Relaxed surfaces of MnIn2O4 (Fd-3m)

Miller indices refer to the conventional cell with roughly a = 9.0 Å. A slab's termination, or an adsorbate's site, needn't be the most stable one. Unless it was free, the lattice is the bulk crystal's, which may come from another functional.

A (100) slab (24 In, 12 Mn and 48 O atoms), relaxed in r2SCAN+U:
84
Lattice="9.0494 0 0 0 9.0494 0 0 0 27.9141" pbc="T T F"
Mn 1.131 7.918 7.968
O 2.086 2.307 8.238
O 0.177 4.48 8.238
O 6.742 6.963 8.237
O 4.569 8.873 8.237
O 8.89 0.159 8.338
O 2.422 6.628 8.338
In 6.662 0.003 8.395
O 6.974 2.075 8.396
In 9.046 2.387 8.396
In 2.266 4.4 8.396
O 4.338 4.712 8.396
In 4.649 6.784 8.395
Mn 3.399 1.136 9.317
Mn 7.913 5.651 9.317
In 6.766 2.281 10.535
In 4.545 4.506 10.535
In 9.007 0.041 10.637
O 6.861 0.085 10.565
O 8.963 2.187 10.565
O 4.59 2.329 10.621
O 6.722 4.458 10.621
O 2.349 4.6 10.565
In 2.305 6.746 10.637
O 4.451 6.702 10.565
O 0.117 6.903 10.573
O 2.146 8.934 10.573
Mn 1.131 3.394 11.742
Mn 5.656 7.918 11.744
O 6.696 2.348 12.738
O 4.616 4.439 12.738
In 2.267 0.008 12.813
In 4.52 2.261 12.809
In 6.792 4.526 12.809
In 9.045 6.779 12.813
O 2.176 6.879 12.784
O 0.087 8.957 12.784
O 4.43 0.082 12.916
O 2.344 2.168 12.911
O 8.967 4.619 12.911
O 6.882 6.705 12.916
Mn 7.886 1.131 13.957
Mn 3.425 5.656 13.957
O 2.344 0.095 15.003
O 4.43 2.18 14.998
O 6.882 4.607 14.998
O 8.967 6.692 15.003
In 4.52 0.001 15.105
In 2.267 2.255 15.101
O 0.087 2.355 15.13
O 2.176 4.432 15.13
In 9.045 4.532 15.101
In 6.792 6.786 15.105
O 4.616 6.873 15.176
O 6.696 8.964 15.176
Mn 5.656 3.394 16.17
Mn 1.131 7.918 16.172
O 8.963 0.075 17.349
O 6.861 2.178 17.349
In 9.007 2.221 17.277
O 2.146 2.378 17.341
O 0.117 4.409 17.341
In 2.305 4.566 17.277
O 4.451 4.61 17.349
O 2.349 6.712 17.349
O 6.722 6.854 17.293
O 4.59 8.983 17.293
In 4.545 6.806 17.38
In 6.766 9.03 17.38
Mn 3.399 1.126 18.597
Mn 7.913 5.661 18.597
O 6.974 0.187 19.519
In 6.662 2.26 19.519
In 4.649 4.528 19.519
O 4.338 6.6 19.519
In 2.266 6.911 19.518
In 9.046 8.925 19.518
O 8.89 2.104 19.576
O 2.422 4.684 19.576
O 4.569 2.439 19.677
O 6.742 4.348 19.677
O 0.177 6.832 19.676
O 2.086 9.004 19.676
Mn 1.131 3.394 19.946

A (100) slab (12 In, 6 Mn and 24 O atoms, net moment 0.5 μB), relaxed in r2SCAN+U with the first 14 atoms held:
42
Lattice="6.3989 0 0 0 6.3989 0 0 0 26.8635" pbc="T T F"
O 1.6 1.714 11.695
O 1.6 4.685 11.695
In 0 3.199 11.775
In 3.199 3.199 11.775
O 4.799 1.714 11.856
O 4.799 4.685 11.856
Mn 1.6 0 12.906
In 4.799 1.6 14.038
O 3.313 3.199 13.957
O 6.285 3.199 13.957
In 4.799 4.799 14.038
O 3.313 0 14.118
O 6.285 0 14.118
Mn 1.6 3.199 15.169
In 3.222 0 7.387
In 6.377 0 7.387
O 1.6 1.377 7.363
O 4.799 1.439 7.41
O 1.6 5.022 7.363
O 4.799 4.96 7.41
Mn 4.799 3.199 8.247
In 1.6 1.617 9.469
In 1.6 4.781 9.469
O 0.138 0 9.574
O 3.062 0 9.574
O 0.071 3.199 9.59
O 3.128 3.199 9.59
Mn 4.799 0 10.606
In 0.031 0 16.24
In 3.169 0 16.24
O 4.799 1.444 16.35
O 4.799 4.954 16.35
O 1.6 1.479 16.4
O 1.6 4.92 16.4
Mn 4.799 3.199 17.542
In 1.6 1.71 18.543
In 1.6 4.689 18.543
O 0.252 0 18.622
O 2.948 0 18.622
O 0.122 3.199 18.706
O 3.078 3.199 18.706
Mn 4.799 0 18.976

A (311) slab (16 In, 8 Mn and 32 O atoms), relaxed in r2SCAN+U with the first 22 atoms held:
56
Lattice="6.3989 0 0 -3.1994 10.6114 0 0 0 25.254" pbc="T T F"
In 0 2.894 10.654
In 3.199 2.894 10.654
In 1.6 8.2 10.654
Mn -1.6 6.27 10.995
O 1.6 4.272 11.214
O 4.799 4.204 11.36
O 0.114 9.612 11.409
O 3.085 9.612 11.409
In 4.799 0.482 12.018
O -0.114 1.964 12.627
O 3.313 1.964 12.627
O 1.6 7.372 12.676
O -1.6 7.304 12.821
Mn 1.6 5.306 13.041
In 4.799 3.376 13.382
In 0 8.682 13.382
In 3.199 8.682 13.382
Mn 1.6 1.447 13.723
O 1.6 10.06 13.943
O -0.114 4.789 14.137
O 3.313 4.789 14.137
O -1.6 9.992 14.088
O 3.092 1.231 7.066
O -1.593 6.475 7.267
O 1.625 6.537 7.451
In 1.764 2.398 7.913
Mn 4.86 4.631 7.921
In -0.044 7.718 7.966
In 3.268 7.754 7.984
Mn 4.163 0.378 8.443
O 0.22 3.72 8.501
O -1.574 9.081 8.481
O 1.579 9.085 8.587
O 3.13 3.9 8.677
In 1.634 5.35 9.276
O 1.6 1.575 9.891
O 0.114 6.747 9.913
O 3.1 6.809 9.933
O 4.78 1.531 10.047
Mn -1.623 10.076 10.319
In -1.562 6.214 14.809
O 3.354 7.733 15.34
O 4.725 2.514 15.428
O -0.139 7.798 15.395
O 1.6 2.461 15.518
Mn 4.688 0.465 15.898
In 3.102 3.887 16.062
Mn 1.615 7.026 16.125
In -1.636 9.211 16.104
In -0.056 3.84 16.406
O 4.706 5.134 16.624
O 1.574 5.181 16.641
O 3.198 10.393 16.772
O -0.281 10.6 16.92
In 1.357 1.274 17.359
O 0.335 2.758 18.128

A (310) slab (32 In, 16 Mn and 64 O atoms), relaxed in r2SCAN+U with the first 42 atoms held:
112
Lattice="9.0494 0 0 0 14.3083 0 0 0 25.2242" pbc="T T F"
O 4.444 2.095 10.696
O 0.081 9.249 10.696
In 2.262 2.146 10.798
Mn 3.394 5.723 10.798
In 2.262 9.3 10.798
Mn 1.131 12.878 10.798
O 0.081 2.197 10.9
O 4.444 9.351 10.9
In 0 4.293 11.513
O 6.868 4.394 11.463
In 4.525 11.447 11.513
O 6.706 11.549 11.463
O 2.182 4.191 11.564
O 2.343 11.345 11.564
O 8.969 6.388 12.127
O 4.605 13.542 12.127
Mn 5.656 2.862 12.229
In 6.787 6.439 12.229
Mn 7.918 10.016 12.229
In 6.787 13.593 12.229
O 4.605 6.49 12.331
O 8.969 13.644 12.331
In 0 1.431 12.944
O 2.182 1.533 12.893
In 4.525 8.585 12.944
O 2.343 8.687 12.893
O 6.868 1.329 12.995
O 6.706 8.483 12.995
O 0.081 3.526 13.558
O 4.444 10.68 13.558
Mn 3.394 0 13.66
In 2.262 3.577 13.66
Mn 1.131 7.154 13.66
In 2.262 10.731 13.66
O 4.444 3.628 13.762
O 0.081 10.782 13.762
O 6.706 5.825 14.324
O 6.868 12.979 14.324
O 2.343 5.621 14.426
In 4.525 5.723 14.375
O 2.182 12.776 14.426
In 0 12.878 14.375
O 6.467 5.448 7.204
O 2.538 5.925 7.156
O 7.108 12.602 7.204
O 1.987 13.079 7.156
In 4.594 6.016 7.364
In 8.98 13.17 7.364
O 0.169 0.853 7.909
O 4.356 8.007 7.908
In 2.227 0.75 7.974
In 2.298 7.905 7.974
O 4.292 0.881 8.057
O 0.233 8.035 8.057
Mn 1.505 4.599 8.219
Mn 3.02 11.753 8.219
O 2.399 2.852 8.681
In 4.63 2.856 8.713
O 2.126 10.006 8.68
In 8.944 10.01 8.713
O 6.682 2.896 8.84
O 6.892 10.05 8.839
In 6.845 4.955 9.193
In 6.729 12.11 9.192
Mn 7.901 1.433 9.328
O 4.533 4.925 9.281
Mn 5.673 8.587 9.327
O 9.041 12.079 9.281
O 9.03 5.075 9.468
O 4.545 12.229 9.468
In 4.556 0.025 10.028
In 9.018 7.179 10.028
O 2.345 0.097 10.088
O 6.864 7.002 10.126
O 2.18 7.251 10.088
O 6.71 14.156 10.126
In 6.726 0.722 15.014
In 6.848 7.876 15.014
O 8.95 0.624 15.102
Mn 7.978 4.359 15.089
O 4.624 7.778 15.102
Mn 5.597 11.513 15.089
O 4.575 0.84 15.191
O 8.999 7.995 15.191
O 6.763 2.808 15.842
O 6.811 9.962 15.842
In 4.566 2.922 15.883
O 2.382 3.027 15.86
In 9.008 10.076 15.883
O 2.143 10.181 15.86
O 4.319 5.008 16.507
In 2.129 5.082 16.478
O 0.206 12.162 16.507
In 2.395 12.236 16.478
Mn 1.274 1.47 16.555
Mn 3.25 8.624 16.555
O 0.062 5.092 16.676
O 4.463 12.246 16.676
O 6.911 7.136 17.114
O 6.663 14.291 17.114
In 0.024 7.151 17.185
In 4.501 14.305 17.185
O 2.137 7.037 17.294
O 2.387 14.191 17.294
Mn 4.964 6.645 17.436
Mn 8.61 13.799 17.436
In 6.98 2.024 17.804
In 6.594 9.178 17.805
O 4.913 2.029 17.884
O 8.661 9.183 17.884
O 8.889 1.409 18.06
O 4.685 8.563 18.06

A (210) slab (24 In, 12 Mn and 48 O atoms), relaxed in r2SCAN+U with the first 34 atoms held:
84
Lattice="9.0494 0 0 -4.5247 10.1175 0 0 0 26.6252" pbc="T T F"
O 0.081 9.07 11.145
O 6.868 4.155 11.217
O 2.182 3.939 11.289
In 0 4.047 11.253
In 2.262 9.106 11.253
O 4.444 9.142 11.361
Mn 5.656 2.529 11.759
O 2.182 1.12 12.229
O -0.081 6.034 12.157
O 6.868 0.904 12.301
In 0 1.012 12.265
In -2.262 6.071 12.265
O 4.605 6.107 12.373
Mn -1.131 9.612 12.771
O 0.081 2.999 13.168
O 2.343 8.202 13.241
In 2.262 3.035 13.277
O -2.343 7.986 13.313
In 4.525 8.094 13.277
O 4.444 3.071 13.385
Mn 1.131 6.576 13.782
O 4.444 10.081 14.18
In 6.787 0 14.288
O 2.343 4.951 14.324
In 4.525 5.059 14.288
O 6.706 5.167 14.252
O 4.605 0.036 14.396
Mn -1.131 3.541 14.794
O 4.605 7.046 15.192
O 6.706 1.915 15.336
In 4.525 2.024 15.3
O 2.343 2.132 15.264
In -2.262 7.082 15.3
O -0.081 7.118 15.408
O -2.561 5.836 7.12
O 2.589 6.297 7.153
In 4.64 6.44 7.386
Mn 1.555 4.858 8.057
O 4.352 8.33 8.179
O 2.514 3.118 8.286
O 6.544 3.076 8.281
In 2.294 8.116 8.251
O 0.221 8.181 8.351
In 4.534 3.233 8.495
In -2.18 5.113 9.029
Mn 7.614 1.654 9.097
O 4.609 5.184 9.227
O 2.072 10.073 9.248
O 2.349 0.104 9.26
O -0.025 5.081 9.31
In -0.133 10.03 9.278
Mn -3.366 8.644 9.714
O 4.442 1.919 10.149
In 2.224 1.987 10.151
O -2.154 6.962 10.247
In -0.007 7.094 10.229
O 2.179 7.183 10.238
O 0.067 2.072 10.344
Mn 3.372 5.596 10.829
Mn 1.083 0.551 15.841
O 4.407 3.97 16.254
In 2.189 4.064 16.252
O -2.242 9.033 16.302
O 0.048 4.16 16.404
In -0.047 9.113 16.38
O 2.149 9.239 16.351
Mn 3.454 7.64 16.876
O 4.717 1.008 17.281
In 6.914 1.048 17.293
O 2.199 6.007 17.346
O -2.178 6.099 17.266
O -0.072 1.106 17.441
In -0.004 6.131 17.436
Mn 5.751 4.541 17.871
O 2.121 3.022 18.195
In -2.528 8.033 18.218
O -0.449 8.083 18.249
In -0.051 3.044 18.267
O 6.89 2.875 18.366
Mn 4.041 2.428 18.5
O 4.591 7.847 18.495
In 2.447 4.955 19.174
O 0.378 4.933 19.258
O 4.329 4.241 19.352
